Relaxed surfaces of Ca6ZrO8 (Fm-3m)

Miller indices refer to the conventional cell with roughly a = 9.6 Å. A slab's termination, or an adsorbate's site, needn't be the most stable one. Unless it was free, the lattice is the bulk crystal's, which may come from another functional.

A (211) slab with C added as an adsorbate (1 C, 24 Ca, 32 O and 4 Zr atoms), relaxed in RPBE with the first 34 atoms held:
61
Lattice="6.8704 0 0 0 16.829 0 0 0 22.9532" pbc="T T F"
Ca 5.268 3.439 6.335
Ca 1.672 11.563 6.388
O 1.533 15.823 6.493
O 5.209 15.779 6.544
O 3.818 4.991 6.837
Ca 3.367 0.114 7.246
Zr 6.832 16.747 7.277
O 0 4.41 7.445
O 0.133 12.606 7.376
Ca 3.571 8.459 7.452
O 3.297 12.523 7.465
O 5.385 1.591 7.617
Ca 5.153 13.933 7.807
O 1.963 9.911 7.943
Ca 2.009 5.111 8.12
O 1.424 1.261 8.235
Ca 1.681 14.145 8.244
Ca 5.29 5.698 8.445
O 4.93 9.824 8.443
O 6.796 15.636 8.978
Ca 6.789 11.191 9.106
Ca 6.844 2.767 9.161
O 3.364 7.05 9.164
Zr 3.471 11.264 9.169
O 3.329 15.508 9.275
O 6.684 6.963 9.673
Ca 1.592 8.339 10.047
O 4.958 12.391 10.027
O 1.897 12.347 10.055
Ca 1.669 0.159 10.167
Ca 5.105 16.67 10.287
O 1.523 4.438 10.426
O 5.333 4.482 10.398
Ca 5.028 8.49 10.406
O 3.261 9.87 10.797
O 6.748 1.311 11.245
Zr 0 5.648 11.286
O 6.782 9.766 11.275
Ca 3.384 13.929 11.273
Ca 3.372 5.746 11.351
O 3.243 1.256 11.659
O 1.476 7.022 12.004
Ca 1.807 11.083 11.981
Ca 5.114 2.811 12.194
O 4.831 15.597 12.271
Ca 1.735 3.112 12.372
O 5.391 6.895 12.391
Ca 5.405 11.533 12.389
O 1.756 15.442 12.382
O 6.736 4.304 12.973
O 3.397 12.369 13.005
O 3.553 4.254 13.059
Ca 0.124 8.381 13.113
Zr 3.57 0.032 13.225
Ca 6.698 16.688 13.17
O 0.37 11.536 13.693
C 1.842 15.259 13.797
O 5.002 1.069 14
Ca 5.12 5.375 14.107
O 1.795 16.575 14.393
Ca 1.885 12.861 14.52

A (211) slab with C added as an adsorbate (1 C, 24 Ca, 32 O and 4 Zr atoms, net moment 1.9 μB), relaxed in RPBE with the first 34 atoms held:
61
Lattice="6.8704 0 0 0 16.829 0 0 0 22.9532" pbc="T T F"
Ca 5.268 3.439 6.335
Ca 1.672 11.563 6.388
O 1.533 15.823 6.493
O 5.209 15.779 6.544
O 3.818 4.991 6.837
Ca 3.367 0.114 7.246
Zr 6.832 16.747 7.277
O 0 4.41 7.445
O 0.133 12.606 7.376
Ca 3.571 8.459 7.452
O 3.297 12.523 7.465
O 5.385 1.591 7.617
Ca 5.153 13.933 7.807
O 1.963 9.911 7.943
Ca 2.009 5.111 8.12
O 1.424 1.261 8.235
Ca 1.681 14.145 8.244
Ca 5.29 5.698 8.445
O 4.93 9.824 8.443
O 6.796 15.636 8.978
Ca 6.789 11.191 9.106
Ca 6.844 2.767 9.161
O 3.364 7.05 9.164
Zr 3.471 11.264 9.169
O 3.329 15.508 9.275
O 6.684 6.963 9.673
Ca 1.592 8.339 10.047
O 4.958 12.391 10.027
O 1.897 12.347 10.055
Ca 1.669 0.159 10.167
Ca 5.105 16.67 10.287
O 1.523 4.438 10.426
O 5.333 4.482 10.398
Ca 5.028 8.49 10.406
O 3.357 9.977 10.916
O 6.762 1.308 11.18
O 6.81 9.822 11.175
Zr 0.039 5.591 11.293
Ca 3.357 5.648 11.342
Ca 3.444 14.065 11.281
O 3.369 1.198 11.463
O 1.505 7.015 11.972
Ca 1.769 11.126 11.994
Ca 5.121 2.728 12.19
Ca 5.147 11.372 12.218
O 4.853 15.58 12.233
O 5.386 6.911 12.461
Ca 1.716 2.936 12.652
O 1.973 15.231 12.888
O 6.73 4.324 12.996
O 3.339 12.417 12.993
O 3.569 4.231 13.078
Ca 0.138 8.398 13.073
Zr 3.413 0.123 13.175
Ca 6.799 16.755 13.208
O 1.776 1.065 13.902
O 0.226 11.981 13.862
O 4.975 1.037 13.961
Ca 5.097 5.306 14.063
C 0.157 10.685 14.109
Ca 1.997 13.522 14.197

A (211) slab (24 Ca, 32 O and 4 Zr atoms), relaxed in RPBE with the first 34 atoms held:
60
Lattice="6.8704 0 0 0 16.829 0 0 0 22.9532" pbc="T T F"
Ca 5.268 3.439 6.335
Ca 1.672 11.563 6.388
O 1.533 15.823 6.493
O 5.209 15.779 6.544
O 3.818 4.991 6.837
Ca 3.367 0.114 7.246
Zr 6.832 16.747 7.277
O 0 4.41 7.445
O 0.133 12.606 7.376
Ca 3.571 8.459 7.452
O 3.297 12.523 7.465
O 5.385 1.591 7.617
Ca 5.153 13.933 7.807
O 1.963 9.911 7.943
Ca 2.009 5.111 8.12
O 1.424 1.261 8.235
Ca 1.681 14.145 8.244
Ca 5.29 5.698 8.445
O 4.93 9.824 8.443
O 6.796 15.636 8.978
Ca 6.789 11.191 9.106
Ca 6.844 2.767 9.161
O 3.364 7.05 9.164
Zr 3.471 11.264 9.169
O 3.329 15.508 9.275
O 6.684 6.963 9.673
Ca 1.592 8.339 10.047
O 4.958 12.391 10.027
O 1.897 12.347 10.055
Ca 1.669 0.159 10.167
Ca 5.105 16.67 10.287
O 1.523 4.438 10.426
O 5.333 4.482 10.398
Ca 5.028 8.49 10.406
O 3.247 9.865 10.778
O 6.764 1.32 11.179
Zr 0.036 5.565 11.284
Ca 3.354 5.638 11.347
O 6.799 9.779 11.291
Ca 3.41 14.061 11.292
O 3.362 1.192 11.476
O 1.495 7.004 12.011
Ca 1.858 11.131 12.01
Ca 5.117 2.683 12.21
O 4.86 15.567 12.217
Ca 5.451 11.723 12.335
O 5.398 6.918 12.509
Ca 1.717 2.897 12.647
O 1.954 15.238 12.837
O 6.732 4.305 12.989
Ca 0.137 8.369 13.001
O 3.441 12.418 13.008
O 3.569 4.223 13.078
Zr 3.397 0.081 13.176
Ca 6.803 16.713 13.207
O 0.389 11.844 13.618
O 1.774 1.049 13.909
O 4.969 1.003 13.961
Ca 5.107 5.267 14.065
Ca 1.841 13.391 14.121

A (111) slab (24 Ca, 32 O and 4 Zr atoms), relaxed in RPBE:
60
Lattice="6.8704 0 0 0 11.8999 0 0 0 26.2393" pbc="T T F"
Ca 1.726 1.264 7.801
Ca 1.847 6.875 7.848
Ca 6.729 9.956 7.795
O 1.446 11.143 8.742
O 0.203 8.06 8.783
O 3.278 1.908 9.044
O 0.113 1.825 9.114
O 1.841 5.189 9.139
O 3.33 7.759 9.135
O 5.359 10.869 9.129
O 5.033 5.097 9.258
Ca 5.116 2.969 9.962
Ca 3.484 11.885 10.239
Zr 6.838 0.058 10.328
Zr 3.526 5.903 10.303
Ca 5.097 8.85 10.321
Ca 1.757 3.059 10.393
Ca 6.836 5.939 10.358
Ca 1.722 8.859 10.466
O 1.506 0.806 11.529
O 5.35 0.857 11.462
O 0.046 10.176 11.519
O 3.404 4.229 11.556
O 1.913 6.874 11.631
O 4.946 6.876 11.571
O 0.02 3.984 11.739
O 3.442 9.918 11.728
Ca 6.849 2.043 13.078
Ca 5.122 4.86 13.098
Ca 1.687 5.056 13.142
Ca 5.175 10.859 13.121
Ca 1.74 10.958 13.118
Ca 3.414 7.874 13.161
O 3.455 5.932 14.5
O 0.007 11.898 14.512
O 5.349 3.043 14.608
O 1.511 3.041 14.668
O 6.84 5.688 14.683
O 4.941 9.111 14.71
O 3.481 11.64 14.72
O 1.915 9.06 14.778
Ca 5.157 1.058 15.773
Ca 5.192 6.857 15.847
Ca 1.661 1.066 15.919
Zr 0.09 4.013 15.936
Ca 3.401 3.978 15.881
Zr 3.403 9.859 15.911
Ca 0.049 9.932 16
Ca 1.681 6.948 16.277
O 1.598 4.819 16.982
O 6.765 2.157 17.105
O 5.276 4.727 17.1
O 3.548 8.091 17.126
O 1.924 10.948 17.11
O 6.714 8.008 17.196
O 3.638 1.856 17.456
O 4.881 10.673 17.497
Ca 5.282 3.042 18.391
Ca 5.162 8.652 18.439
Ca 3.294 11.86 18.444

A (111) slab with C added as an adsorbate (1 C, 24 Ca, 32 O and 4 Zr atoms, net moment 2 μB), relaxed in RPBE with the first 41 atoms held:
61
Lattice="6.8704 0 0 0 11.8999 0 0 0 26.2393" pbc="T T F"
Ca 6.729 9.956 6.545
Ca 1.726 1.264 6.551
Ca 1.847 6.875 6.598
O 0.203 8.06 7.533
O 1.446 11.143 7.492
O 3.278 1.908 7.794
O 0.113 1.825 7.864
O 1.841 5.189 7.889
O 3.33 7.759 7.885
O 5.359 10.869 7.879
O 5.033 5.097 8.008
Ca 5.116 2.969 8.712
Ca 3.484 11.885 8.989
Zr 6.838 0.058 9.078
Ca 1.757 3.059 9.143
Zr 3.526 5.903 9.053
Ca 6.836 5.939 9.108
Ca 5.097 8.85 9.071
Ca 1.722 8.859 9.216
O 5.35 0.857 10.212
O 1.506 0.806 10.279
O 3.404 4.229 10.306
O 4.946 6.876 10.321
O 0.046 10.176 10.269
O 1.913 6.874 10.381
O 0.02 3.984 10.489
O 3.442 9.918 10.478
Ca 6.849 2.043 11.828
Ca 5.122 4.86 11.848
Ca 1.687 5.056 11.892
Ca 3.414 7.874 11.911
Ca 5.175 10.859 11.871
Ca 1.74 10.958 11.868
O 3.455 5.932 13.25
O 0.007 11.898 13.262
O 1.511 3.041 13.418
O 5.349 3.043 13.358
O 6.84 5.688 13.433
O 1.915 9.06 13.528
O 4.941 9.111 13.46
O 3.481 11.64 13.47
Zr 6.739 3.883 14.538
Ca 5.175 0.889 14.644
Ca 3.451 3.868 14.586
Ca 5.185 6.912 14.616
Ca 1.709 1.026 14.67
Zr 3.424 9.898 14.682
Ca 0.055 9.954 14.743
Ca 1.686 7.128 14.927
O 6.793 2.216 15.79
O 5.268 4.684 15.766
O 6.726 8.012 15.924
O 3.559 8.113 15.875
O 1.951 10.971 15.861
O 3.651 1.92 16.09
O 4.907 10.759 16.095
O 1.653 4.837 16.24
Ca 5.328 3.045 17.245
Ca 5.19 8.771 17.233
Ca 3.311 0.016 17.286
C 1.452 4.517 17.405
